Relaxed structures: Im-3m Nb(110) on I41/a ZrGeO4(001)

6 cells of Nb(110) on 2 of ZrGeO4(001), with [1-10] along [100]; the film is strained by +4.5% and −1.5% in the plane and −2.4% along its normal. The learned potential PET-MAD placed the film on the substrate, for up to three pairs of terminations. DFT then relaxed up to 6 Å on each side of the interface, with the rest of the substrate held and the rest of the film rigid, and the same atoms of each slab alone.

The strained slab of Im-3m Nb(110) alone (Nb30), relaxed in r2SCAN+rVV10:
30
Lattice="4.8685 0 0 0 9.7371 0 0 0 22.4" pbc="T T F"
Nb 4.175 1.083 6.739
Nb 1.748 2.706 6.739
Nb 4.176 4.329 6.739
Nb 1.749 5.952 6.739
Nb 4.177 7.575 6.739
Nb 1.748 9.197 6.738
Nb 1.746 1.088 8.928
Nb 4.18 2.711 8.928
Nb 1.747 4.333 8.928
Nb 4.18 5.956 8.929
Nb 1.747 7.58 8.928
Nb 4.18 9.202 8.928
Nb 4.18 1.094 11.204
Nb 1.746 2.716 11.204
Nb 4.18 4.339 11.204
Nb 1.746 5.962 11.204
Nb 4.18 7.585 11.204
Nb 1.746 9.208 11.204
Nb 1.745 1.092 13.5
Nb 4.18 2.715 13.5
Nb 1.745 4.338 13.5
Nb 4.18 5.96 13.5
Nb 1.745 7.583 13.5
Nb 4.18 9.206 13.5
Nb 4.181 1.087 15.676
Nb 1.747 2.71 15.676
Nb 4.181 4.333 15.676
Nb 1.747 5.956 15.676
Nb 4.181 7.579 15.676
Nb 1.747 9.201 15.676
